Relaxed structures: Cd(0001) on In2O3(0001) (corundum structure)

The metal film is strained to fit the substrate, and the learned potential PET-MAD placed it. DFT then relaxed the substrate's upper half and the film's two nearest planes, with the rest of the film rigid.

The substrate's slab alone (32 In and 48 O atoms), relaxed in r2SCAN+rVV10:
80
Lattice="5.4973 9.5216 0 -10.9946 0 0 0 0 29.678" pbc="T T F"
In -8.248 1.589 5.5
In -2.75 1.589 5.5
In -5.499 6.35 5.5
In -0.002 6.35 5.5
O -4.728 1.693 5.641
O 0.769 1.693 5.641
O -7.166 3.248 5.644
O -1.669 3.248 5.644
O -4.6 4.583 5.643
O 0.897 4.583 5.643
O -1.979 6.454 5.641
O 3.518 6.454 5.641
O -4.418 8.009 5.644
O 1.08 8.009 5.644
O -1.851 9.344 5.643
O 3.646 9.344 5.643
In -5.498 0.001 6.588
In -0.001 0.001 6.588
In -2.749 4.762 6.588
In 2.748 4.762 6.588
In -5.497 3.174 7.047
In 0 3.174 7.047
In -2.749 7.935 7.047
In 2.749 7.935 7.047
O -9.33 0.003 8.082
O -3.833 0.003 8.082
O -6.331 1.441 8.082
O -0.834 1.441 8.082
O -9.076 3.316 8.079
O -3.579 3.316 8.079
O -6.582 4.763 8.082
O -1.084 4.763 8.082
O -3.582 6.201 8.082
O 1.915 6.201 8.082
O -6.328 8.077 8.079
O -0.83 8.077 8.079
In -8.246 1.587 8.978
In -2.749 1.587 8.978
In -5.497 6.348 8.978
In 0 6.348 8.978
In -5.498 -0.001 9.599
In -0.001 -0.001 9.599
In -2.749 4.76 9.599
In 2.748 4.76 9.599
O -7.402 0.143 10.532
O -1.905 0.143 10.532
O -9.918 1.575 10.532
O -4.421 1.575 10.532
O -7.421 3.038 10.533
O -1.924 3.038 10.533
O -4.653 4.904 10.532
O 0.844 4.904 10.532
O -7.169 6.336 10.532
O -1.672 6.336 10.532
O -4.673 7.799 10.533
O 0.825 7.799 10.533
In -5.499 3.172 11.558
In -0.002 3.172 11.558
In -2.75 7.932 11.558
In 2.747 7.932 11.558
In -8.248 1.584 12.024
In -2.751 1.584 12.024
In -5.499 6.345 12.024
In -0.002 6.345 12.024
O -6.396 1.765 12.953
O -0.899 1.765 12.953
O -3.833 3.098 12.954
O 1.664 3.098 12.954
O -6.269 4.651 12.953
O -0.771 4.651 12.953
O -3.647 6.526 12.953
O 1.85 6.526 12.953
O -1.085 7.858 12.954
O 4.412 7.858 12.954
O -3.52 9.412 12.953
O 1.977 9.412 12.953
In -2.751 4.758 13.069
In 2.747 4.758 13.069
In -0.002 9.519 13.069
In 5.495 9.519 13.069

The strained film alone (52 Cd atoms), relaxed in r2SCAN+rVV10:
52
Lattice="5.4973 9.5216 0 -10.9946 0 0 0 0 29.678" pbc="T T F"
Cd -6.3 0.633 15.637
Cd -3.34 1.365 15.637
Cd -0.38 2.098 15.637
Cd -8.414 2.83 15.637
Cd -5.454 3.562 15.637
Cd -2.494 4.295 15.637
Cd 0.466 5.027 15.637
Cd -7.569 5.76 15.637
Cd -4.609 6.492 15.637
Cd -1.648 7.224 15.637
Cd 1.312 7.957 15.637
Cd 4.272 8.689 15.637
Cd -3.763 9.422 15.637
Cd -4.609 0.146 18.336
Cd -1.649 0.879 18.336
Cd -9.683 1.611 18.336
Cd -6.723 2.344 18.336
Cd -3.763 3.076 18.336
Cd -0.803 3.809 18.336
Cd 2.157 4.541 18.336
Cd -5.878 5.273 18.336
Cd -2.917 6.006 18.336
Cd 0.043 6.738 18.336
Cd 3.003 7.471 18.336
Cd -5.032 8.203 18.336
Cd -2.072 8.936 18.336
Cd -6.299 0.634 20.951
Cd -3.339 1.367 20.951
Cd -0.379 2.099 20.951
Cd -8.414 2.832 20.951
Cd -5.454 3.564 20.951
Cd -2.494 4.296 20.951
Cd 0.466 5.029 20.951
Cd -7.568 5.761 20.951
Cd -4.608 6.494 20.951
Cd -1.648 7.226 20.951
Cd 1.312 7.959 20.951
Cd 4.272 8.691 20.951
Cd -3.762 9.423 20.951
Cd -4.608 0.146 23.736
Cd -1.648 0.878 23.736
Cd -9.682 1.611 23.736
Cd -6.722 2.343 23.736
Cd -3.762 3.076 23.736
Cd -0.802 3.808 23.736
Cd 2.158 4.541 23.736
Cd -5.877 5.273 23.736
Cd -2.917 6.005 23.736
Cd 0.044 6.738 23.736
Cd 3.003 7.47 23.736
Cd -5.031 8.203 23.736
Cd -2.071 8.935 23.736
